Relaxed structures: amorphous SiO2/HfO2 with an oxide layer of 75% Ac and 25% Be

Each slab has the added oxide between SiO2 below and HfO2 above. Learned potentials melted, quenched and relaxed it. DFT then relaxed only its middle, for up to 12 steps.

A slab (Ac6Be2Hf24O107Si24), relaxed in r2SCAN:
163
Lattice="10.5 0 0 0 10.5 0 0 0 30" pbc="T T F"
O 2.996 5.014 5.355
O 5.246 6.572 5.696
O 5.366 3.873 5.756
Si 4.455 5.193 6.058
O 0.257 4.085 6.319
O 7.318 8.254 6.29
Si 1.819 4.564 6.423
O 7.016 1.911 6.495
O 10.146 8.079 6.644
Si 5.887 7.631 6.78
O 3.101 0.407 6.876
O 2.465 3.141 6.944
Si 5.922 2.995 7.016
O 4.772 8.794 7.033
O 1.563 6.036 7.086
Si 8.675 8.676 7.128
O 8.685 10.321 7.177
Si 8.118 1.306 7.529
Si 0.922 7.451 7.525
O 2.119 8.527 7.462
Si 3.167 1.871 7.624
O 9.255 2.443 7.64
Si 3.418 9.474 7.609
O 4.248 5.209 7.716
O 4.739 2.2 7.772
Si 10.026 3.853 7.773
O 6.521 4.073 8.107
O 9.201 5.213 8.173
O 6.17 6.789 8.154
Si 5.619 5.339 8.626
O 8.483 7.932 8.554
O 7.323 1.287 8.943
O 0.644 3.569 8.927
O 0.328 7.123 9.018
O 2.486 1.594 9.079
Si 9.276 6.598 9.072
O 3.622 9.763 9.212
Si 1.861 2.962 9.846
O 2.888 4.109 10.205
O 5.501 5.397 10.192
Si 7.702 0.825 10.457
O 8.608 6.358 10.499
O 9.129 0.029 10.561
Si 2.89 9.813 10.658
O 1.251 9.909 10.713
O 6.408 10.486 11.041
O 1.241 2.438 11.325
O 3.686 0.565 11.364
O 7.896 2.092 11.442
Si 10.307 9.886 11.49
Ac 3.789 5.882 11.565
O 3.281 8.497 11.574
O 9.767 8.38 11.819
Si 9.142 6.903 11.909
Si 5.161 0.422 12.014
O 10.373 5.885 12.167
O 5.621 1.835 12.698
Si 7.167 2.434 12.844
Si 1.493 3.033 12.784
O 2.014 4.633 12.761
O 0.017 0.137 12.935
O 7.315 4.042 12.942
O 7.986 6.687 13.018
Be 3.824 8.685 13.049
O 4.954 9.778 13.182
Si 0.596 5.203 13.398
O 0.121 3.598 13.627
O 5.592 5.775 13.714
O 2.506 2.29 13.793
Si 7.189 5.435 13.753
O 3.429 7.602 14.072
O 7.747 1.739 14.17
Si 0.212 10.213 14.52
O 0.603 6.171 14.633
O 9.976 8.784 14.778
O 1.792 9.793 14.88
Si 3.181 2.961 15.144
O 3.224 4.574 15.205
O 7.887 5.287 15.208
Hf 1.593 7.783 15.337
Ac 6.041 0.006 15.357
O 4.665 2.361 15.4
Hf 4.686 6.407 15.45
O 10.363 0.921 15.548
Ac 9.162 3.068 15.846
O 5.955 7.855 15.799
O 2.894 6.715 16.406
Ac 8.44 7.635 16.39
O 2.22 2.715 16.455
O 7.222 1.918 16.858
O 5.238 4.907 16.914
O 7.661 9.85 17.031
O 0.722 8.274 17.087
O 0.581 5.123 17.156
Hf 5.406 2.656 17.326
Hf 2.533 4.787 17.313
Ac 1.655 0.49 17.503
O 4.758 0.752 17.501
Be 7.597 0.681 17.769
O 3.933 3.421 18.525
O 9.294 3.375 18.525
O 3.527 6.091 18.648
O 9.318 6.894 18.685
O 10.181 10.131 18.887
Hf 5.28 5.127 19.044
O 6.474 3.478 19.117
Hf 10.439 5.016 19.061
Hf 0.487 8.257 19.088
O 6.675 6.424 19.249
O 7.504 1.004 19.291
O 1.639 4.056 19.311
O 2.392 8.707 19.35
O 2.35 1.259 19.56
Ac 4.88 10.199 19.794
O 1.055 6.518 20.04
Hf 8.193 3.022 20.135
O 7.263 8.899 20.184
Hf 3.032 2.877 20.318
Hf 8.772 10.285 20.324
Hf 3.024 6.942 20.377
Hf 8.102 7.092 20.38
O 9.054 4.941 20.671
O 4.236 5.041 20.831
O 9.717 8.448 20.842
O 9.448 1.61 20.891
O 4.597 1.739 20.902
O 4.454 8.208 20.917
O 3.045 3.243 22.5
O 8.295 3.242 22.492
O 3.057 6.753 22.497
O 8.308 6.753 22.487
O 3.043 10.265 22.502
O 8.294 10.265 22.491
O 0.325 3.249 22.698
O 5.574 3.249 22.696
O 0.335 6.752 22.688
O 5.583 6.753 22.684
O 0.325 10.255 22.697
O 5.572 10.255 22.696
Hf 4.456 1.502 22.987
Hf 9.708 1.501 22.981
Hf 4.469 5.001 22.978
Hf 9.721 5 22.974
Hf 4.468 8.503 22.98
Hf 9.721 8.502 22.972
Hf 1.8 3.248 24.087
Hf 7.051 3.248 24.08
Hf 1.806 6.751 24.081
Hf 7.058 6.752 24.072
Hf 1.798 10.253 24.088
Hf 7.051 10.254 24.079
O 8.353 5 24.442
O 8.353 8.505 24.441
O 0.651 1.501 24.51
O 3.094 1.504 24.469
O 5.903 1.503 24.509
O 8.345 1.503 24.46
O 0.661 5.005 24.505
O 3.102 5.001 24.451
O 5.913 5.006 24.501
O 0.661 8.498 24.503
O 3.102 8.504 24.452
O 5.914 8.5 24.502

A slab (Ac6Be2Hf24O107Si24), relaxed in r2SCAN:
163
Lattice="10.5 0 0 0 10.5 0 0 0 29" pbc="T T F"
O 10.183 8.895 5.071
O 0.717 1.18 5.295
O 9.416 6.224 5.343
O 10.373 3.712 5.42
O 7.665 4.291 5.692
O 4.187 0.811 5.789
O 5.076 3.48 5.834
Si 9.2 7.764 5.837
Si 0.645 10.102 5.766
O 7.568 8.087 5.891
O 2.205 9.547 5.922
O 2.51 2.918 5.971
Si 9.216 4.729 5.996
Si 0.905 2.618 6.097
O 4.89 8.663 6.244
Si 3.995 2.358 6.363
Si 6.223 4.49 6.44
O 5.842 6.102 6.402
Si 3.746 9.859 6.463
Si 6.169 7.696 6.7
O 10.27 10.38 7.1
O 9.73 7.758 7.372
O 9.373 4.705 7.626
O 0.59 2.769 7.717
O 4.166 2.169 7.983
O 6.368 3.982 7.968
Si 9.988 9.17 8.114
O 3.679 10.112 8.083
O 6.127 0.39 8.265
O 6.428 7.874 8.323
Si 10.389 3.931 8.639
Si 4.596 0.791 8.746
O 0.977 9.071 8.734
O 8.571 9.499 8.791
Si 7.375 0.094 9.217
Si 7.436 3.32 9.303
O 7.751 1.653 9.471
O 9.143 3.576 9.649
O 1.109 4.449 9.556
Si 6.502 8.043 9.944
O 1.254 6.904 10.217
O 4.39 0.886 10.315
Si 1.029 8.48 10.258
O 6.634 9.637 10.336
O 5.122 7.348 10.413
O 6.745 3.965 10.555
Si 1.624 5.444 10.763
O 3.256 5.396 10.877
O 7.749 7.446 10.869
O 10.101 8.737 10.984
O 2.234 9.255 10.974
Si 4.38 6.413 11.499
Si 4.51 0.87 11.921
Si 8.844 8.215 11.912
O 0.831 4.986 12.083
Ac 0.421 2.367 12.21
O 5.978 1.223 12.438
O 3.379 1.989 12.359
O 8.625 2.251 12.499
Ac 7.676 4.872 12.506
O 5.388 5.743 12.528
O 3.499 7.411 12.479
Si 2.826 8.912 12.459
O 8.33 9.588 12.64
O 4.045 9.973 12.613
O 9.197 7.127 13.03
Hf 7.666 0.787 13.362
O 1.66 8.852 13.503
Si 3.366 2.795 13.788
O 2.022 3.649 13.823
Be 0.858 4.824 13.792
O 0.881 0.924 13.983
O 4.7 3.569 14.123
O 9.91 4.033 14.06
O 7.367 3.841 14.823
Ac 4.141 6.035 14.754
O 1.192 5.841 14.923
O 6.58 0.227 14.959
O 3.231 1.646 14.996
O 6.056 7.37 15.114
Ac 0.21 8.037 15.077
Si 8.88 3.419 15.174
Si 1.707 1.09 15.341
O 8.922 1.775 15.309
O 2.701 7.742 16.017
Hf 6.545 8.989 15.959
Ac 5.568 2.268 16.108
O 1.893 10.175 16.163
O 0.949 2.156 16.303
O 8.54 9.146 16.348
O 4.576 9.668 16.515
Be 9.937 1.786 16.564
O 9.317 3.849 16.72
O 4.191 4.274 16.737
Si 3.025 9.125 16.719
Ac 1.465 4.628 17.073
O 9.705 1.103 17.935
O 6.651 0.831 18.146
O 3.746 1.242 18.055
O 6.658 3.53 18.126
O 10.029 5.988 18.092
O 6.586 8.827 18.053
O 6.706 6.082 18.178
O 3.308 6.069 18.281
Hf 8.67 9.831 18.269
Hf 8.358 4.824 18.368
O 10.39 8.81 18.395
O 3.05 8.986 18.372
Hf 4.992 4.89 18.466
Hf 4.962 10.132 18.637
O 1.385 3.175 19.147
O 8.707 3.324 19.638
Hf 10.099 7.309 19.642
Hf 10.305 1.958 19.704
Hf 3.081 2.104 19.683
Hf 6.824 2.128 19.674
O 4.636 3.415 19.728
Hf 3.28 7.392 19.716
Hf 6.683 7.487 19.721
O 8.379 8.569 19.874
O 4.98 8.647 20.018
O 8.399 6.038 20.146
O 1.453 0.846 20.238
O 8.449 0.82 20.166
O 5.039 0.894 20.244
O 4.983 6.146 20.201
O 1.444 6.623 20.173
O 3.204 2.053 21.847
O 6.704 2.05 21.848
O 10.21 2.055 21.849
O 3.203 7.303 21.846
O 6.707 7.299 21.843
O 10.215 7.305 21.846
O 3.201 4.775 22.044
O 6.703 4.773 22.04
O 10.204 4.776 22.04
O 3.205 10.026 22.047
O 6.704 10.023 22.041
O 10.207 10.026 22.046
Hf 1.456 0.641 22.333
Hf 4.954 0.639 22.332
Hf 8.454 0.637 22.333
Hf 1.453 5.892 22.33
Hf 4.952 5.887 22.326
Hf 8.453 5.888 22.328
Hf 3.2 3.303 23.433
Hf 6.701 3.301 23.432
Hf 10.204 3.304 23.433
Hf 6.704 8.549 23.43
Hf 3.205 8.551 23.432
Hf 10.207 8.553 23.434
O 1.454 2.011 23.805
O 4.952 2.006 23.805
O 8.45 2.006 23.804
O 1.454 7.259 23.806
O 4.955 7.254 23.799
O 8.455 7.256 23.799
O 4.953 4.447 23.854
O 8.452 4.448 23.855
O 1.45 4.453 23.859
O 1.456 9.701 23.863
O 4.956 9.696 23.857
O 8.453 9.698 23.858

A slab (Ac6Be2Hf24O107Si24), relaxed in r2SCAN:
163
Lattice="10.5 0 0 0 10.5 0 0 0 29" pbc="T T F"
O 1.71 0.561 5.209
O 2.025 3.406 5.337
O 8.828 3.955 5.648
O 2.77 6.049 5.599
O 9.518 6.581 5.589
O 4.935 7.755 5.712
O 2.35 8.626 5.717
O 10.242 9.147 5.683
Si 1.447 2 5.93
O 10.325 1.927 6.053
Si 1.227 9.735 6.052
O 7.623 1.511 6.157
Si 3.375 7.465 6.167
Si 2.111 4.739 6.313
O 7.717 8.217 6.263
Si 8.882 2.516 6.425
Si 9.522 5.212 6.431
Si 9.323 7.994 6.371
Si 6.15 8.318 6.683
O 0.576 4.932 6.811
O 5.924 9.937 6.776
Si 6.875 0.625 7.324
O 2.175 1.933 7.387
O 3.033 4.495 7.608
O 1.116 10.161 7.642
O 8.635 5.38 7.799
O 3.365 7.484 7.793
O 9.944 7.774 7.877
O 8.842 2.826 8.022
O 5.944 7.46 8.063
O 8.086 10.448 8.169
O 5.98 1.523 8.316
Si 1.67 0.915 8.539
Si 8.258 4.146 8.774
Si 4.543 7.228 8.882
O 6.67 3.954 8.997
Si 3.36 4.444 9.176
O 2.959 0.16 9.27
Si 5.782 2.693 9.407
O 4.269 3.138 9.373
Si 9.933 7.909 9.466
O 4.227 5.785 9.554
O 0.908 1.709 9.713
Si 8.23 10.25 9.781
O 9.612 9.441 9.908
O 0.944 7.627 10.018
O 4.297 8.393 9.974
O 2.064 4.142 10.104
O 8.973 4.403 10.216
O 8.87 6.977 10.202
O 6.926 9.473 10.361
Si 3.507 9.721 10.433
O 8.421 1.085 10.713
O 6.111 2.225 10.934
Si 1.616 2.724 10.852
Si 8.535 5.691 11.159
O 2.935 1.999 11.432
O 4.644 10.444 11.38
Si 1.292 8.088 11.521
O 2.343 9.291 11.498
O 7.032 5.55 11.567
Si 6.07 9.537 11.771
Si 7.331 1.638 11.853
Be 4.218 1.476 12.041
O 0.663 2.953 12.107
O 10.418 8.567 12.352
O 1.497 6.817 12.544
O 6.828 0.238 12.597
O 9.43 5.991 12.554
O 5.821 8.233 12.574
O 8.047 2.39 13.036
Ac 10.171 0.842 13.133
Si 10.451 7.079 13.173
O 4.674 1.966 13.369
Ac 6.067 6 13.689
Ac 2.664 3.465 13.916
O 3.835 5.537 14.053
O 1.641 1.25 14.346
O 0.013 7.347 14.726
O 9.076 10.343 14.962
Ac 6.124 1.371 15.144
O 5.336 7.312 15.626
Ac 2.768 6.955 15.7
O 6.123 3.854 15.818
O 8.002 7.62 15.819
Hf 2.7 0.561 15.884
O 4.365 10.057 15.883
O 3.804 2.338 15.989
Hf 9.713 8.815 16.006
O 1.905 4.512 16.117
O 1.268 9.536 16.107
Si 6.591 7.479 16.599
Hf 4.518 3.971 17.156
O 10.299 2.63 17.529
Ac 8.086 4.211 17.552
O 3.629 5.77 17.645
O 6.625 6.189 17.632
O 0.04 7.814 17.611
O 6.182 0.74 17.677
O 6.442 8.665 17.685
O 2.78 0.426 17.921
O 10.117 5.347 17.898
O 3.082 8.346 17.862
Hf 1.183 4.096 17.996
O 9.768 10.199 18.046
Hf 4.751 9.73 18.1
Hf 1.279 9.306 18.323
O 3.111 3.22 18.41
O 5.815 3.324 18.534
Be 8.666 9.57 19.01
Hf 9.94 1.553 19.244
O 8.285 2.67 19.344
Hf 6.531 1.664 19.404
Hf 10.102 6.741 19.357
Hf 3.252 6.834 19.4
O 8.453 8.114 19.38
Hf 2.734 1.675 19.544
Hf 6.598 7.064 19.513
O 4.868 8.279 19.604
O 1.036 2.754 19.697
O 1.46 5.477 19.694
O 4.676 0.562 19.803
O 1.322 7.99 19.781
O 1.193 0.247 19.863
O 8.15 0.226 19.882
O 8.224 5.633 19.852
O 4.888 5.732 19.968
O 3.017 1.472 21.544
O 6.517 1.48 21.55
O 10.011 1.476 21.538
O 3.026 6.721 21.54
O 6.532 6.728 21.544
O 10.016 6.722 21.535
O 3.022 4.194 21.74
O 6.521 4.2 21.747
O 10.021 4.194 21.736
O 3.024 9.445 21.732
O 6.522 9.449 21.739
O 10.018 9.449 21.729
Hf 1.27 0.061 22.017
Hf 4.772 0.064 22.03
Hf 8.27 0.068 22.024
Hf 1.271 5.307 22.022
Hf 4.772 5.312 22.029
Hf 8.274 5.315 22.026
Hf 3.018 2.723 23.132
Hf 6.519 2.729 23.136
Hf 10.017 2.724 23.128
Hf 3.023 7.975 23.122
Hf 6.527 7.977 23.128
Hf 10.022 7.976 23.118
O 1.262 1.427 23.493
O 4.765 1.43 23.506
O 8.27 1.434 23.502
O 1.271 6.679 23.488
O 4.777 6.68 23.499
O 8.282 6.684 23.501
O 1.273 9.121 23.543
O 1.269 3.87 23.556
O 4.766 3.873 23.56
O 8.271 3.878 23.557
O 4.772 9.121 23.552
O 8.275 9.127 23.55

A slab (Ac6Be2Hf24O107Si24), relaxed in r2SCAN:
163
Lattice="10.5 0 0 0 10.5 0 0 0 29" pbc="T T F"
O 8.546 9.016 5.19
O 9.991 1.163 5.387
O 8.214 6.169 5.42
O 1.482 3.083 5.816
O 9.409 3.753 5.833
Si 9.007 10.452 5.942
O 6.736 4.058 6.016
Si 7.879 7.685 5.954
O 2.165 5.665 6.099
O 6.249 7.796 6.109
O 7.59 0.715 6.159
Si 10.462 2.546 6.176
Si 8.198 4.75 6.263
O 4.088 3.887 6.436
O 3.49 7.952 6.403
Si 2.477 4.132 6.584
O 5.176 10.099 6.625
Si 4.969 8.501 6.847
Si 2.273 7.023 6.997
O 0.841 7.789 7.047
Si 5.566 3.624 7.065
Si 6.334 0.602 7.177
O 9.816 9.944 7.267
O 5.664 2.043 7.377
O 8.616 7.689 7.392
O 10.492 2.224 7.759
Si 10.016 8.405 7.768
O 8.33 4.993 7.88
O 2.137 4.033 8.169
O 4.992 8.235 8.436
O 6.987 0.029 8.542
O 5.89 4.426 8.463
O 2.608 6.528 8.522
Si 7.31 4.896 9.144
Si 0.19 1.664 9.235
O 1.355 0.536 9.297
Si 2.457 5.14 9.266
O 10.186 8.177 9.345
O 9.277 1.022 9.589
Si 7.855 0.372 9.901
Si 4.349 8.583 9.899
O 2.758 8.928 9.851
O 3.745 4.493 9.961
O 7.832 3.687 10.055
O 6.856 6.11 10.141
O 1.265 5.271 10.335
O 0.6 2.723 10.396
Si 1.825 10.079 10.518
O 4.988 9.956 10.63
O 8.292 9.443 10.657
O 4.583 7.264 10.806
Si 9.743 8.614 10.835
O 7.183 1.239 11.074
Be 7.6 2.778 11.233
Si 1.037 3.984 11.281
O 0.51 9.541 11.306
O 4.552 2.245 11.352
Si 4.008 3.781 11.368
Si 5.803 6.315 11.391
O 2.732 0.386 11.607
Si 4.354 0.622 11.69
O 9.392 7.523 11.922
O 5.147 4.825 11.96
O 2.492 3.757 12.081
O 10.444 4.399 12.35
O 6.462 7.107 12.595
O 7.867 3.335 12.67
Ac 7.02 9.364 12.931
O 4.949 0.22 13.122
Si 9.158 4.041 13.327
Be 9.518 6.812 13.254
O 8.812 5.548 13.883
O 9.097 10.128 14.077
O 9.83 3.119 14.432
O 10.151 7.517 14.476
Ac 5.804 3.81 14.556
O 3.717 2.567 14.693
O 4.258 5.628 14.854
Ac 1.852 4.006 14.972
Si 9.591 8.931 15.065
Ac 3.242 0.353 15.399
O 3.999 8.312 15.608
O 8.108 8.347 15.587
O 6.713 1.979 15.902
Si 3.751 6.716 15.935
Ac 9.157 1.468 16.002
O 7.06 5.292 16.041
Hf 8.802 6.289 16.044
O 1.267 1.831 16.051
O 2.231 6.125 16.183
O 0.105 9.551 16.158
O 10.266 5.024 16.457
Ac 6.126 8.816 17.237
O 4.806 0.421 17.398
O 4.657 6.616 17.385
O 4.958 3.661 17.639
O 10.101 7.319 17.624
O 2.309 0.048 17.808
O 7.584 0.299 17.796
O 2.188 3.789 17.826
O 7.604 6.881 17.821
Hf 6.179 1.922 17.887
O 7.47 3.605 18.018
Hf 1.046 5.658 17.957
Hf 1.245 1.921 18.064
Hf 6.258 5.252 18.055
O 2.091 7.403 18.217
Hf 0.827 9.032 18.191
O 10.06 2.894 18.268
O 10.32 0.423 18.398
O 4.72 8.838 19.241
Hf 3.667 3.704 19.34
Hf 3.688 0.102 19.35
O 10.038 5.426 19.4
Hf 3.633 7.13 19.448
Hf 8.863 7.142 19.41
Hf 8.666 0 19.48
O 4.817 1.897 19.521
Hf 8.793 3.75 19.477
O 4.833 5.412 19.596
O 10.009 8.823 19.681
O 2.289 1.929 19.826
O 2.294 5.4 19.827
O 7.506 8.848 19.823
O 7.758 1.87 19.901
O 7.496 5.42 19.879
O 2.242 9.103 19.937
O 3.458 0.158 21.532
O 8.71 0.16 21.541
O 3.457 3.662 21.534
O 8.707 3.663 21.541
O 3.459 7.161 21.532
O 8.71 7.159 21.539
O 0.93 0.165 21.731
O 6.182 0.167 21.731
O 0.929 3.665 21.729
O 6.181 3.666 21.732
O 0.931 7.164 21.73
O 6.183 7.166 21.733
Hf 2.044 1.916 22.016
Hf 7.296 1.916 22.023
Hf 2.045 5.415 22.017
Hf 7.297 5.416 22.025
Hf 2.046 8.915 22.017
Hf 7.298 8.916 22.024
Hf 4.709 0.164 23.117
Hf 9.962 0.164 23.124
Hf 4.71 3.665 23.118
Hf 9.962 3.664 23.123
Hf 4.71 7.165 23.118
Hf 9.962 7.164 23.123
O 0.608 1.916 23.544
O 3.415 1.913 23.487
O 5.856 1.915 23.545
O 8.666 1.916 23.496
O 0.61 5.414 23.543
O 3.417 5.416 23.488
O 5.856 5.415 23.546
O 8.667 5.416 23.499
O 0.608 8.916 23.543
O 3.416 8.913 23.49
O 5.856 8.917 23.545
O 8.668 8.912 23.497

A slab (Ac6Be2Hf24O107Si24), relaxed in r2SCAN:
163
Lattice="10.5 0 0 0 10.5 0 0 0 29" pbc="T T F"
O 1.194 2.421 5.076
O 9.444 0.815 5.435
O 3.773 2.955 5.501
O 1.853 4.984 5.458
O 1.628 7.661 5.553
O 5.391 8.342 5.709
O 7.312 9.922 5.734
O 5.031 0.62 5.849
Si 2.246 3.444 5.793
O 3.962 6.274 5.779
Si 0.433 1.247 5.897
O 1.341 10.381 5.854
O 9.752 8.802 6.024
Si 2.404 6.354 6.148
O 6.418 5.698 6.28
Si 0.856 8.887 6.292
Si 5.823 9.786 6.323
Si 8.786 10.09 6.287
Si 4.861 2.137 6.408
O 6.269 3.005 6.42
Si 5.295 6.881 6.423
Si 6.443 4.4 7.272
O 0.125 1.775 7.401
O 2.088 3.343 7.392
O 2.34 6.485 7.777
O 1.108 8.76 7.889
O 8.699 10.322 7.902
O 4.353 1.982 7.959
O 5.27 7.155 8.025
O 5.719 9.681 7.952
O 5.158 4.375 8.268
O 7.704 4.504 8.303
Si 0.986 2.712 8.381
Si 1.553 7.498 8.791
Si 5.941 8.342 8.88
O 0.121 3.906 9.028
Si 4.371 3.212 9.075
O 0.309 6.546 9.239
O 7.554 8.401 9.254
Si 8.525 9.722 9.366
O 1.452 1.699 9.545
O 3.075 3.947 9.784
Si 7.674 4.788 9.928
Si 0.14 5.152 10.01
O 9.924 9.278 10.043
O 1.973 8.189 10.182
O 7.851 0.35 10.325
O 5.129 8.383 10.262
O 5.047 2.654 10.432
O 6.786 5.97 10.439
O 9.15 5.218 10.596
O 7.455 3.389 10.744
Si 0.74 8.98 10.976
Si 1.257 1.437 11.13
O 1.191 4.91 11.217
Si 2.536 3.979 11.336
O 1.434 10.373 11.431
Si 6.147 2.965 11.576
O 10.314 1.891 11.691
O 2.313 2.447 11.841
Si 7.357 0.31 11.87
Si 5.311 8.403 11.877
O 6.675 9.373 12.073
Ac 8.208 7.031 12.199
O 0.209 8.055 12.166
O 6.373 1.519 12.287
O 3.34 4.7 12.518
O 3.924 8.895 12.482
O 5.773 4.015 12.748
O 5.86 7.175 12.742
O 8.593 0.398 12.911
Si 9.692 1.597 13.169
Si 4.475 4.408 13.701
Ac 1.954 7.472 13.845
Be 3.978 9.71 13.787
O 9.172 2.944 13.87
O 0.191 0.961 14.28
O 2.582 9.771 14.348
O 8.08 6.548 14.507
O 4.319 5.775 14.579
O 5.235 9.807 14.631
O 4.27 3.249 14.789
O 0.564 5.191 15.122
O 10.389 8.158 15.219
Ac 5.867 7.543 15.377
Be 2.572 0.03 15.621
Hf 10.245 3.18 15.629
Hf 9.968 10.146 15.735
Ac 5.727 1.345 15.793
Hf 9.493 6.325 15.913
O 7.962 9.909 15.921
O 2.637 7.473 16.164
O 3.457 1.008 16.399
O 9.066 4.355 16.619
Ac 2.822 4.951 16.65
O 1.383 10.233 16.599
O 9.544 1.583 16.665
O 1.387 2.901 16.958
O 7.715 7.267 17.145
O 0.18 6.643 17.597
Hf 1.607 8.232 17.651
O 9.966 9.256 17.668
Hf 7.731 9.325 17.809
O 5.788 9.811 17.77
Hf 2.075 1.214 17.927
O 6.344 2.705 17.923
O 5.281 6.343 17.875
O 2.832 9.587 18.648
O 2.55 6.767 18.72
Ac 8.842 2.8 18.811
O 3.655 4.255 18.848
O 8.313 0.322 19.039
Hf 7.038 6.569 18.99
O 3.653 1.458 19.082
O 8.494 5.267 19.2
Hf 5.085 2.898 19.408
Hf 4.65 10.015 19.425
O 0.61 0.973 19.544
Hf 4.16 6.113 19.536
Hf 10.205 6.261 19.53
O 8.327 8.085 19.497
Hf 9.946 9.85 19.609
O 5.538 7.981 19.939
O 0.603 4.651 19.998
O 5.922 4.805 20.017
O 0.587 8.152 19.953
O 5.861 1.059 20.081
O 4.594 2.874 21.633
O 9.844 2.875 21.632
O 4.593 6.376 21.632
O 9.843 6.377 21.631
O 4.593 9.874 21.631
O 9.843 9.877 21.63
O 1.872 2.868 21.828
O 7.122 2.869 21.829
O 1.872 6.366 21.827
O 7.122 6.367 21.83
O 1.871 9.868 21.828
O 7.121 9.868 21.827
Hf 0.758 1.118 22.116
Hf 6.008 1.117 22.115
Hf 0.759 4.618 22.116
Hf 6.009 4.619 22.117
Hf 0.759 8.118 22.114
Hf 6.009 8.118 22.116
Hf 3.344 2.867 23.218
Hf 8.595 2.868 23.218
Hf 3.344 6.367 23.217
Hf 8.595 6.368 23.216
Hf 3.345 9.866 23.216
Hf 8.595 9.868 23.216
O 2.199 1.117 23.642
O 4.64 1.119 23.588
O 7.45 1.118 23.64
O 9.89 1.123 23.59
O 2.199 4.617 23.642
O 4.639 4.622 23.589
O 7.449 4.618 23.645
O 9.89 4.623 23.586
O 2.199 8.116 23.64
O 4.64 8.122 23.589
O 7.45 8.118 23.641
O 9.89 8.123 23.587

A slab (Ac6Be2Hf24O107Si24), relaxed in r2SCAN:
163
Lattice="10.5 0 0 0 10.5 0 0 0 29" pbc="T T F"
O 4.05 3.231 5.192
O 6.595 4.036 5.265
O 1.349 4.02 5.445
O 7.47 6.649 5.455
O 6.12 1.372 5.602
O 5.039 7.69 5.61
O 3.249 5.728 5.675
Si 5.555 2.891 5.777
O 6.96 9.418 5.812
Si 2.902 4.169 5.925
O 9.084 4.483 5.863
Si 7.578 5.099 6.029
Si 6.583 7.89 6.091
O 8.576 0.774 6.283
Si 0.034 3.964 6.429
Si 3.808 7.034 6.439
Si 7.029 0.372 6.538
O 2.605 8.134 6.549
O 0.008 2.388 6.817
O 0.534 10.145 6.781
Si 9.966 0.881 7.093
O 5.448 2.96 7.383
Si 1.488 8.949 7.435
O 2.979 3.756 7.516
O 0.316 5.029 7.62
O 6.995 5.216 7.564
O 6.71 7.757 7.716
O 4.504 6.445 7.813
O 0.514 7.755 7.99
O 6.599 0.377 8.162
Si 4.164 3.02 8.34
Si 6.077 6.374 8.283
O 2.411 9.719 8.52
O 9.461 0.794 8.623
Si 0.559 6.25 8.631
O 3.743 1.508 8.748
O 8.287 9.044 9.441
Si 2.749 0.456 9.484
O 1.848 5.896 9.514
Si 7.151 10.147 9.519
O 4.412 3.887 9.63
O 9.762 6.61 9.613
Be 9.615 8.328 9.638
O 1.347 1.202 9.797
O 6.245 6.322 9.854
Si 10.402 0.442 9.98
O 5.882 9.269 10.097
O 0.134 9.376 10.169
O 7.342 0.804 10.701
Ac 8.076 5.184 10.813
O 3.285 10.207 10.874
Si 2.062 6.053 11.122
Si 4.295 4.013 11.243
O 9.793 1.195 11.293
O 2.133 7.702 11.396
Si 6.104 8.339 11.367
O 3.486 5.415 11.523
O 5.841 4.135 11.652
Si 8.301 1.45 11.849
O 7.439 7.383 11.771
Si 3.222 8.834 11.755
O 4.612 7.93 11.85
O 3.543 2.814 11.977
O 8.044 3.031 12.119
O 0.867 5.616 12.074
O 6.561 9.286 12.716
Be 6.595 3.519 12.838
Si 7.824 8.321 13.14
O 2.957 9.245 13.298
O 8.155 0.868 13.398
O 9.322 8.672 13.351
Ac 3.131 1.32 13.713
O 6.009 2.356 13.816
O 6.75 4.812 13.817
O 9.237 5.675 13.867
Ac 0.726 7.28 13.87
O 7.227 7.373 14.363
Si 7.085 1.349 14.514
Si 7.782 5.823 14.489
O 1.159 1.987 14.553
Ac 4.6 7.849 14.736
O 6.135 0.138 15.062
Ac 10.219 3.533 15.171
O 1.143 5.44 15.462
O 4.013 5.658 15.479
O 7.744 2.085 15.833
O 2.466 7.854 15.816
Ac 5.454 3.837 15.864
O 3.706 2.103 16.056
O 7.668 5.44 16.053
O 4.162 9.752 16.443
Si 5.722 10.15 16.555
Hf 2.516 5.767 16.836
O 6.584 8.812 16.808
O 1.252 3.623 17.506
O 1.588 0.261 17.721
O 6.105 0.723 17.709
Hf 2.631 2.164 17.688
O 9.162 3.638 17.652
O 9.214 7.215 17.692
Hf 2.647 8.829 17.699
O 1.333 7.215 17.827
O 8.893 0.122 17.853
O 3.757 4.148 17.902
O 3.921 7.095 17.903
Hf 8.136 5.457 17.986
Hf 7.988 1.973 18.085
O 6.596 3.929 18.172
Hf 8.05 8.734 18.253
O 6.888 6.85 18.727
O 4.074 1.873 19.124
O 4.162 9.3 19.099
Hf 0.168 0.206 19.257
Hf 0.216 3.727 19.267
O 9.552 1.958 19.422
Hf 5.005 3.743 19.428
Hf 0.185 7.147 19.386
Hf 5.106 7.4 19.443
O 9.488 5.419 19.498
Hf 5.244 0.348 19.613
O 9.623 8.948 19.588
O 1.516 2.063 19.713
O 1.592 8.993 19.69
O 6.654 9.165 19.747
O 6.711 1.949 19.782
O 1.475 5.433 19.783
O 5.043 5.543 20.093
O 3.319 0.274 21.371
O 8.567 0.275 21.364
O 3.316 3.77 21.372
O 8.565 3.771 21.366
O 3.314 7.268 21.365
O 8.563 7.27 21.36
O 0.789 0.273 21.565
O 6.036 0.269 21.561
O 0.786 3.771 21.565
O 6.035 3.768 21.564
O 0.782 7.271 21.554
O 6.034 7.27 21.554
Hf 7.151 2.02 21.849
Hf 1.899 5.522 21.849
Hf 7.149 5.52 21.843
Hf 1.9 9.02 21.847
Hf 7.149 9.02 21.841
Hf 1.902 2.023 21.855
Hf 4.563 7.268 22.949
Hf 9.811 7.27 22.946
Hf 4.564 0.267 22.956
Hf 9.813 0.27 22.952
Hf 4.563 3.769 22.957
Hf 9.811 3.771 22.954
O 3.265 2.023 23.335
O 8.514 2.023 23.326
O 3.264 5.523 23.326
O 8.512 5.526 23.322
O 3.266 9.019 23.321
O 8.515 9.021 23.317
O 0.456 2.021 23.379
O 5.708 2.017 23.375
O 0.455 5.523 23.373
O 5.708 5.521 23.371
O 0.457 9.018 23.371
O 5.709 9.016 23.371
